Relaxed structures: Fm-3m SrO(100) on Pnma GeSe(100)

5 cells of SrO(100) on 4 of GeSe(100), with [011] along [010]; the film is strained by +4.0% and +0.4% in the plane and −0.9% along its normal. The learned potential PET-MAD placed the film on the substrate, for up to three pairs of terminations. DFT then relaxed up to 6 Å on each side of the interface, with the rest of the substrate held and the rest of the film rigid, and the same atoms of each slab alone.

The interface (40 Ge, 35 O, 40 Se and 35 Sr atoms), relaxed in r2SCAN+rVV10:
150
Lattice="3.7854 0 0 0 18.2844 0 0 0 56" pbc="T T F"
Ge 2.833 2.819 6.535
Ge 2.833 7.391 6.535
Ge 2.833 11.962 6.535
Ge 2.833 16.533 6.535
Se 0.943 4.536 6.747
Se 0.943 9.107 6.747
Se 0.943 13.678 6.747
Se 0.943 18.25 6.747
Se 2.837 2.262 9.008
Se 2.837 6.833 9.008
Se 2.837 11.404 9.008
Se 2.837 15.975 9.008
Ge 0.944 0.552 9.223
Ge 0.944 5.123 9.223
Ge 0.944 9.694 9.223
Ge 0.944 14.265 9.223
Ge 2.839 4.04 12.051
Ge 2.839 8.611 12.051
Ge 2.839 13.182 12.051
Ge 2.839 17.753 12.051
Se 0.946 2.337 12.319
Se 0.946 6.908 12.319
Se 0.946 11.479 12.319
Se 0.946 16.05 12.319
Se 2.839 0.052 14.547
Se 2.839 4.623 14.547
Se 2.839 9.194 14.547
Se 2.839 13.765 14.547
Ge 0.946 1.754 14.815
Ge 0.946 6.325 14.815
Ge 0.946 10.896 14.815
Ge 0.946 15.467 14.815
Ge 2.839 2.817 17.503
Ge 2.839 7.388 17.503
Ge 2.839 11.959 17.503
Ge 2.839 16.53 17.503
Se 0.946 4.519 17.771
Se 0.946 9.091 17.771
Se 0.946 13.662 17.771
Se 0.946 18.233 17.771
Se 2.839 2.234 19.999
Se 2.839 6.805 19.999
Se 2.839 11.376 19.999
Se 2.839 15.947 19.999
Ge 0.946 0.531 20.267
Ge 0.946 5.103 20.267
Ge 0.946 9.674 20.267
Ge 0.946 14.245 20.267
Ge 2.839 4.04 22.955
Ge 2.839 8.611 22.955
Ge 2.839 13.182 22.955
Ge 2.839 17.753 22.955
Se 0.946 2.337 23.223
Se 0.946 6.908 23.223
Se 0.946 11.479 23.223
Se 0.946 16.05 23.223
Se 2.839 0.052 25.451
Se 2.839 4.623 25.451
Se 2.839 9.194 25.451
Se 2.839 13.765 25.451
Ge 0.946 1.754 25.719
Ge 0.946 6.325 25.719
Ge 0.946 10.896 25.719
Ge 0.946 15.467 25.719
Ge 2.851 12.315 28.356
Ge 2.852 2.852 28.473
Ge 2.851 7.551 28.488
Ge 2.856 16.462 28.624
Se 0.959 4.582 28.66
Se 0.959 9.244 28.75
Se 0.959 13.9 28.746
Se 0.961 18.23 28.698
Se 2.853 2.277 30.979
Se 2.852 6.871 30.99
Se 2.852 11.561 30.977
Ge 0.96 5.129 31.114
Ge 0.961 0.507 31.171
Ge 0.96 9.905 31.203
Se 2.855 16.163 31.239
Ge 0.964 14.612 32.131
O 0.966 15.046 33.935
Sr 2.859 9.219 34.123
Sr 2.86 12.72 34.122
Sr 2.861 2.222 34.224
Sr 2.86 5.731 34.217
Sr 2.86 16.99 34.197
O 0.968 0.334 34.344
O 0.967 11.193 34.308
O 0.968 3.934 34.371
O 0.967 7.534 34.354
O 2.86 13.092 36.62
O 2.86 9.406 36.719
Sr 0.967 11.154 36.739
Sr 0.967 14.88 36.682
O 2.861 16.671 36.677
Sr 0.968 0.321 36.773
O 2.861 2.076 36.759
Sr 0.968 3.945 36.778
O 2.861 5.742 36.754
Sr 0.967 7.553 36.76
O 0.968 0.257 39.283
Sr 2.861 2.085 39.283
O 0.968 3.914 39.283
Sr 2.861 5.742 39.283
O 0.968 7.57 39.283
Sr 2.861 9.399 39.283
O 0.968 11.227 39.283
Sr 2.861 13.056 39.283
O 0.968 14.884 39.283
Sr 2.861 16.713 39.283
Sr 0.968 0.257 41.834
O 2.861 2.085 41.834
Sr 0.968 3.914 41.834
O 2.861 5.742 41.834
Sr 0.968 7.57 41.834
O 2.861 9.399 41.834
Sr 0.968 11.227 41.834
O 2.861 13.056 41.834
Sr 0.968 14.884 41.834
O 2.861 16.713 41.834
O 0.968 0.257 44.384
Sr 2.861 2.085 44.384
O 0.968 3.914 44.384
Sr 2.861 5.742 44.384
O 0.968 7.57 44.384
Sr 2.861 9.399 44.384
O 0.968 11.227 44.384
Sr 2.861 13.056 44.384
O 0.968 14.884 44.384
Sr 2.861 16.713 44.384
Sr 0.969 0.259 46.936
O 2.857 2.086 46.94
Sr 0.969 3.916 46.936
O 2.857 5.743 46.94
Sr 0.969 7.573 46.936
O 2.857 9.4 46.94
Sr 0.969 11.23 46.936
O 2.857 13.056 46.94
Sr 0.969 14.887 46.936
O 2.857 16.713 46.94
O 0.966 0.251 49.391
Sr 2.859 2.085 49.45
O 0.966 3.907 49.391
Sr 2.859 5.742 49.45
O 0.966 7.564 49.391
Sr 2.859 9.399 49.45
O 0.966 11.221 49.391
Sr 2.859 13.056 49.45
O 0.966 14.878 49.391
Sr 2.859 16.713 49.45

The strained slab of Fm-3m SrO(100) alone (35 O and 35 Sr atoms), relaxed in r2SCAN+rVV10:
70
Lattice="3.7854 0 0 0 18.2844 0 0 0 28.8" pbc="T T F"
O 0.97 0.254 6.847
Sr 2.863 2.086 6.795
O 0.97 3.911 6.847
Sr 2.863 5.742 6.795
O 0.97 7.568 6.847
Sr 2.863 9.399 6.795
O 0.97 11.225 6.847
Sr 2.863 13.056 6.795
O 0.97 14.882 6.847
Sr 2.863 16.713 6.795
Sr 0.97 0.257 9.307
O 2.863 2.086 9.282
Sr 0.97 3.913 9.307
O 2.863 5.742 9.282
Sr 0.97 7.571 9.307
O 2.863 9.399 9.282
Sr 0.97 11.227 9.307
O 2.863 13.056 9.282
Sr 0.97 14.884 9.307
O 2.863 16.713 9.282
O 0.971 0.257 11.85
Sr 2.864 2.085 11.85
O 0.971 3.914 11.85
Sr 2.864 5.742 11.85
O 0.971 7.571 11.85
Sr 2.864 9.399 11.85
O 0.971 11.227 11.85
Sr 2.864 13.056 11.85
O 0.971 14.884 11.85
Sr 2.864 16.713 11.85
Sr 0.971 0.257 14.4
O 2.864 2.085 14.4
Sr 0.971 3.914 14.4
O 2.864 5.742 14.4
Sr 0.971 7.571 14.4
O 2.864 9.399 14.4
Sr 0.971 11.227 14.4
O 2.864 13.056 14.4
Sr 0.971 14.884 14.4
O 2.864 16.713 14.4
O 0.971 0.257 16.951
Sr 2.864 2.085 16.951
O 0.971 3.914 16.951
Sr 2.864 5.742 16.951
O 0.971 7.571 16.951
Sr 2.864 9.399 16.951
O 0.971 11.227 16.951
Sr 2.864 13.056 16.951
O 0.971 14.884 16.951
Sr 2.864 16.713 16.951
Sr 0.972 0.26 19.503
O 2.86 2.086 19.507
Sr 0.972 3.916 19.503
O 2.86 5.743 19.507
Sr 0.972 7.573 19.503
O 2.86 9.4 19.507
Sr 0.972 11.23 19.503
O 2.86 13.057 19.507
Sr 0.972 14.887 19.503
O 2.86 16.713 19.507
O 0.969 0.251 21.957
Sr 2.862 2.086 22.017
O 0.969 3.907 21.957
Sr 2.862 5.742 22.017
O 0.969 7.564 21.957
Sr 2.862 9.399 22.017
O 0.969 11.221 21.957
Sr 2.862 13.056 22.017
O 0.969 14.878 21.957
Sr 2.862 16.713 22.017
